Relaxed structures from a DFT study of RuAl (Pm-3m); under a constant hydrostatic pressure of 4 GPa, in shear on (110) along [001]

They can include metastable forms, forms that only their symmetry keeps from distorting, and reference structures, such as a clean host or a free molecule. Many lattices were held, and may come from another functional.

The crystal (RuAl), relaxed in r2SCAN with the lattice free, under a hydrostatic pressure of 4 GPa:
{"group": "Pm-3m", "cell": {"a": 2.964}, "sites": [["Al", "1b", 0.5, 0.5, 0.5], ["Ru", "1a", 0, 0, 0]]}

The crystal (RuAl), relaxed in r2SCAN with its shear strain held at 1.4% and its other strains free, under a hydrostatic pressure of 4 GPa:
{"group": "C2/m", "cell": {"a": 4.193, "b": 4.191, "c": 2.964, "beta": 90.8}, "sites": [["Al", "2d", 0, 0.5, 0.5], ["Ru", "2a", 0, 0, 0]]}

The crystal (RuAl), relaxed in r2SCAN with its shear strain held at 3.5% and its other strains free, under a hydrostatic pressure of 4 GPa:
{"group": "C2/m", "cell": {"a": 4.201, "b": 4.189, "c": 2.963, "beta": 92.0}, "sites": [["Al", "2d", 0, 0.5, 0.5], ["Ru", "2a", 0, 0, 0]]}

The crystal (RuAl), relaxed in r2SCAN with its shear strain held at 7% and its other strains free, under a hydrostatic pressure of 4 GPa:
{"group": "C2/m", "cell": {"a": 4.23, "b": 4.182, "c": 2.959, "beta": 93.98}, "sites": [["Al", "2d", 0, 0.5, 0.5], ["Ru", "2a", 0, 0, 0]]}

The crystal (RuAl), relaxed in r2SCAN with its shear strain held at 10.5% and its other strains free, under a hydrostatic pressure of 4 GPa:
{"group": "C2/m", "cell": {"a": 4.275, "b": 4.171, "c": 2.955, "beta": 95.91}, "sites": [["Al", "2d", 0, 0.5, 0.5], ["Ru", "2a", 0, 0, 0]]}

The crystal (RuAl), relaxed in r2SCAN with its shear strain held at 14% and its other strains free, under a hydrostatic pressure of 4 GPa:
{"group": "C2/m", "cell": {"a": 4.334, "b": 4.158, "c": 2.951, "beta": 97.78}, "sites": [["Al", "2d", 0, 0.5, 0.5], ["Ru", "2a", 0, 0, 0]]}

The crystal (RuAl), relaxed in r2SCAN with its shear strain held at 17.5% and its other strains free, under a hydrostatic pressure of 4 GPa:
{"group": "C2/m", "cell": {"a": 4.404, "b": 4.144, "c": 2.945, "beta": 99.59}, "sites": [["Al", "2d", 0, 0.5, 0.5], ["Ru", "2a", 0, 0, 0]]}

The crystal (RuAl), relaxed in r2SCAN with its shear strain held at 21% and its other strains free, under a hydrostatic pressure of 4 GPa:
{"group": "C2/m", "cell": {"a": 4.482, "b": 4.128, "c": 2.941, "beta": 101.33}, "sites": [["Al", "2d", 0, 0.5, 0.5], ["Ru", "2a", 0, 0, 0]]}

The crystal (RuAl), relaxed in r2SCAN with its shear strain held at 28% and its other strains free, under a hydrostatic pressure of 4 GPa:
{"group": "C2/m", "cell": {"a": 4.649, "b": 4.096, "c": 2.939, "beta": 104.62}, "sites": [["Al", "2d", 0, 0.5, 0.5], ["Ru", "2a", 0, 0, 0]]}

The crystal (RuAl), relaxed in r2SCAN with its shear strain held at 31.5% and its other strains free, under a hydrostatic pressure of 4 GPa:
{"group": "C2/m", "cell": {"a": 4.732, "b": 4.084, "c": 2.94, "beta": 106.2}, "sites": [["Al", "2d", 0, 0.5, 0.5], ["Ru", "2a", 0, 0, 0]]}

The crystal (RuAl), relaxed in r2SCAN with its shear strain held at 24.5% and its other strains free, under a hydrostatic pressure of 4 GPa:
{"group": "C2/m", "cell": {"a": 4.565, "b": 4.112, "c": 2.938, "beta": 103.0}, "sites": [["Al", "2d", 0, 0.5, 0.5], ["Ru", "2a", 0, 0, 0]]}

The crystal (RuAl), relaxed in PBEsol with the lattice free, under a hydrostatic pressure of 4 GPa:
{"group": "Pm-3m", "cell": {"a": 2.96}, "sites": [["Al", "1b", 0.5, 0.5, 0.5], ["Ru", "1a", 0, 0, 0]]}

The crystal (RuAl), relaxed in PBEsol with its shear strain held at 1.4% and its other strains free, under a hydrostatic pressure of 4 GPa:
{"group": "C2/m", "cell": {"a": 4.187, "b": 4.185, "c": 2.959, "beta": 90.8}, "sites": [["Al", "2d", 0, 0.5, 0.5], ["Ru", "2a", 0, 0, 0]]}

The crystal (RuAl), relaxed in PBEsol with its shear strain held at 3.5% and its other strains free, under a hydrostatic pressure of 4 GPa:
{"group": "C2/m", "cell": {"a": 4.196, "b": 4.183, "c": 2.958, "beta": 92.0}, "sites": [["Al", "2d", 0, 0.5, 0.5], ["Ru", "2a", 0, 0, 0]]}

The crystal (RuAl), relaxed in PBEsol with its shear strain held at 7% and its other strains free, under a hydrostatic pressure of 4 GPa:
{"group": "C2/m", "cell": {"a": 4.225, "b": 4.177, "c": 2.954, "beta": 93.98}, "sites": [["Al", "2d", 0, 0.5, 0.5], ["Ru", "2a", 0, 0, 0]]}

The crystal (RuAl), relaxed in PBEsol with its shear strain held at 10.5% and its other strains free, under a hydrostatic pressure of 4 GPa:
{"group": "C2/m", "cell": {"a": 4.271, "b": 4.167, "c": 2.949, "beta": 95.91}, "sites": [["Al", "2d", 0, 0.5, 0.5], ["Ru", "2a", 0, 0, 0]]}

The crystal (RuAl), relaxed in PBEsol with its shear strain held at 14% and its other strains free, under a hydrostatic pressure of 4 GPa:
{"group": "C2/m", "cell": {"a": 4.331, "b": 4.155, "c": 2.944, "beta": 97.78}, "sites": [["Al", "2d", 0, 0.5, 0.5], ["Ru", "2a", 0, 0, 0]]}

The crystal (RuAl), relaxed in PBEsol with its shear strain held at 17.5% and its other strains free, under a hydrostatic pressure of 4 GPa:
{"group": "C2/m", "cell": {"a": 4.402, "b": 4.141, "c": 2.938, "beta": 99.58}, "sites": [["Al", "2d", 0, 0.5, 0.5], ["Ru", "2a", 0, 0, 0]]}

The crystal (RuAl), relaxed in PBEsol with its shear strain held at 21% and its other strains free, under a hydrostatic pressure of 4 GPa:
{"group": "C2/m", "cell": {"a": 4.483, "b": 4.126, "c": 2.933, "beta": 101.31}, "sites": [["Al", "2d", 0, 0.5, 0.5], ["Ru", "2a", 0, 0, 0]]}

The crystal (RuAl), relaxed in PBEsol with its shear strain held at 28% and its other strains free, under a hydrostatic pressure of 4 GPa:
{"group": "C2/m", "cell": {"a": 4.653, "b": 4.096, "c": 2.928, "beta": 104.59}, "sites": [["Al", "2d", 0, 0.5, 0.5], ["Ru", "2a", 0, 0, 0]]}

The crystal (RuAl), relaxed in PBEsol with its shear strain held at 24.5% and its other strains free, under a hydrostatic pressure of 4 GPa:
{"group": "C2/m", "cell": {"a": 4.567, "b": 4.111, "c": 2.929, "beta": 102.97}, "sites": [["Al", "2d", 0, 0.5, 0.5], ["Ru", "2a", 0, 0, 0]]}

The crystal (RuAl), relaxed in RPBE with the lattice free, under a hydrostatic pressure of 4 GPa:
{"group": "Pm-3m", "cell": {"a": 3.001}, "sites": [["Al", "1b", 0.5, 0.5, 0.5], ["Ru", "1a", 0, 0, 0]]}

The crystal (RuAl), relaxed in RPBE with its shear strain held at 1.4% and its other strains free, under a hydrostatic pressure of 4 GPa:
{"group": "C2/m", "cell": {"a": 4.245, "b": 4.243, "c": 3.0, "beta": 90.8}, "sites": [["Al", "2d", 0, 0.5, 0.5], ["Ru", "2a", 0, 0, 0]]}

The crystal (RuAl), relaxed in RPBE with its shear strain held at 3.5% and its other strains free, under a hydrostatic pressure of 4 GPa:
{"group": "C2/m", "cell": {"a": 4.254, "b": 4.241, "c": 2.999, "beta": 92.0}, "sites": [["Al", "2d", 0, 0.5, 0.5], ["Ru", "2a", 0, 0, 0]]}

The crystal (RuAl), relaxed in RPBE with its shear strain held at 7% and its other strains free, under a hydrostatic pressure of 4 GPa:
{"group": "C2/m", "cell": {"a": 4.284, "b": 4.234, "c": 2.996, "beta": 93.98}, "sites": [["Al", "2d", 0, 0.5, 0.5], ["Ru", "2a", 0, 0, 0]]}

The crystal (RuAl), relaxed in RPBE with its shear strain held at 10.5% and its other strains free, under a hydrostatic pressure of 4 GPa:
{"group": "C2/m", "cell": {"a": 4.331, "b": 4.224, "c": 2.991, "beta": 95.91}, "sites": [["Al", "2d", 0, 0.5, 0.5], ["Ru", "2a", 0, 0, 0]]}

The crystal (RuAl), relaxed in RPBE with its shear strain held at 14% and its other strains free, under a hydrostatic pressure of 4 GPa:
{"group": "C2/m", "cell": {"a": 4.392, "b": 4.211, "c": 2.986, "beta": 97.77}, "sites": [["Al", "2d", 0, 0.5, 0.5], ["Ru", "2a", 0, 0, 0]]}

The crystal (RuAl), relaxed in RPBE with its shear strain held at 17.5% and its other strains free, under a hydrostatic pressure of 4 GPa:
{"group": "C2/m", "cell": {"a": 4.464, "b": 4.196, "c": 2.982, "beta": 99.58}, "sites": [["Al", "2d", 0, 0.5, 0.5], ["Ru", "2a", 0, 0, 0]]}

The crystal (RuAl), relaxed in RPBE with its shear strain held at 21% and its other strains free, under a hydrostatic pressure of 4 GPa:
{"group": "C2/m", "cell": {"a": 4.547, "b": 4.18, "c": 2.978, "beta": 101.3}, "sites": [["Al", "2d", 0, 0.5, 0.5], ["Ru", "2a", 0, 0, 0]]}

The crystal (RuAl), relaxed in RPBE with its shear strain held at 24.5% and its other strains free, under a hydrostatic pressure of 4 GPa:
{"group": "C2/m", "cell": {"a": 4.632, "b": 4.164, "c": 2.975, "beta": 102.97}, "sites": [["Al", "2d", 0, 0.5, 0.5], ["Ru", "2a", 0, 0, 0]]}

The crystal (RuAl), relaxed in RPBE with its shear strain held at 28% and its other strains free, under a hydrostatic pressure of 4 GPa:
{"group": "C2/m", "cell": {"a": 4.719, "b": 4.148, "c": 2.976, "beta": 104.58}, "sites": [["Al", "2d", 0, 0.5, 0.5], ["Ru", "2a", 0, 0, 0]]}

The crystal (RuAl), relaxed in RPBE with its shear strain held at 22.68% and its other strains free, under a hydrostatic pressure of 4 GPa:
{"group": "C2/m", "cell": {"a": 4.587, "b": 4.173, "c": 2.976, "beta": 102.11}, "sites": [["Al", "2d", 0, 0.5, 0.5], ["Ru", "2a", 0, 0, 0]]}
